Relaxed structures: Ag2CoSiTe4

Biaxial strain was applied to Ag2CoSiTe4 in the (001) plane. Positive strain is tensile. Indices refer to the conventional cell of the ordered crystal (I-42m). The atoms and the rest of the lattice relaxed, so that the only stress is the imposed one.

Ag2CoSiTe4 (I-42m), +0.8% biaxial strain in the (001) plane, spin-polarized, relaxed in r2SCAN (VASP):
{"group": "I-42m", "cell": {"a": 6.082, "c": 12.724}, "sites": [["Ag", "4d", 0, 0.5, 0.25], ["Co", "2a", 0, 0, 0], ["Si", "2b", 0, 0, 0.5], ["Te", "8i", 0.2455, 0.2455, 0.6141]]}

Ag2CoSiTe4 (I-42m), +0.8% biaxial strain in the (001) plane, spin-polarized, relaxed in PBEsol (VASP):
{"group": "I-42m", "cell": {"a": 5.928, "c": 12.562}, "sites": [["Ag", "4d", 0, 0.5, 0.25], ["Co", "2a", 0, 0, 0], ["Si", "2b", 0, 0, 0.5], ["Te", "8i", 0.2412, 0.2412, 0.1127]]}

Ag2CoSiTe4 (I-42m), +1.6% biaxial strain in the (001) plane, spin-polarized, relaxed in r2SCAN (VASP):
{"group": "I-42m", "cell": {"a": 6.131, "c": 12.594}, "sites": [["Ag", "4d", 0, 0.5, 0.25], ["Co", "2a", 0, 0, 0], ["Si", "2b", 0, 0, 0.5], ["Te", "8i", 0.245, 0.245, 0.6143]]}

Ag2CoSiTe4 (I-42m), +1.6% biaxial strain in the (001) plane, spin-polarized, relaxed in PBEsol (VASP):
{"group": "I-42m", "cell": {"a": 5.975, "c": 12.428}, "sites": [["Ag", "4d", 0, 0.5, 0.25], ["Co", "2a", 0, 0, 0], ["Si", "2b", 0, 0, 0.5], ["Te", "8i", 0.2413, 0.2413, 0.1128]]}

Ag2CoSiTe4 (I-42m), +2.4% biaxial strain in the (001) plane, spin-polarized, relaxed in r2SCAN (VASP):
{"group": "I-42m", "cell": {"a": 6.179, "c": 12.47}, "sites": [["Ag", "4d", 0, 0.5, 0.25], ["Co", "2a", 0, 0, 0], ["Si", "2b", 0, 0, 0.5], ["Te", "8i", 0.2445, 0.2445, 0.6146]]}

Ag2CoSiTe4 (I-42m), +2.4% biaxial strain in the (001) plane, spin-polarized, relaxed in PBEsol (VASP):
{"group": "I-42m", "cell": {"a": 6.022, "c": 12.292}, "sites": [["Ag", "4d", 0, 0.5, 0.25], ["Co", "2a", 0, 0, 0], ["Si", "2b", 0, 0, 0.5], ["Te", "8i", 0.2417, 0.2417, 0.1129]]}

Ag2CoSiTe4 (I-42m), +2.4% biaxial strain in the (001) plane, other dimensions held, spin-polarized, relaxed in r2SCAN (VASP):
{"group": "I-42m", "cell": {"a": 6.179, "c": 12.848}, "sites": [["Ag", "4d", 0, 0.5, 0.25], ["Co", "2a", 0, 0, 0], ["Si", "2b", 0, 0, 0.5], ["Te", "8i", 0.2439, 0.2439, 0.6139]]}

Ag2CoSiTe4 (I-42m), +2.4% biaxial strain in the (001) plane, other dimensions held, spin-polarized, relaxed in PBEsol (VASP):
{"group": "I-42m", "cell": {"a": 6.022, "c": 12.695}, "sites": [["Ag", "4d", 0, 0.5, 0.25], ["Co", "2a", 0, 0, 0], ["Si", "2b", 0, 0, 0.5], ["Te", "8i", 0.2426, 0.2426, 0.1128]]}
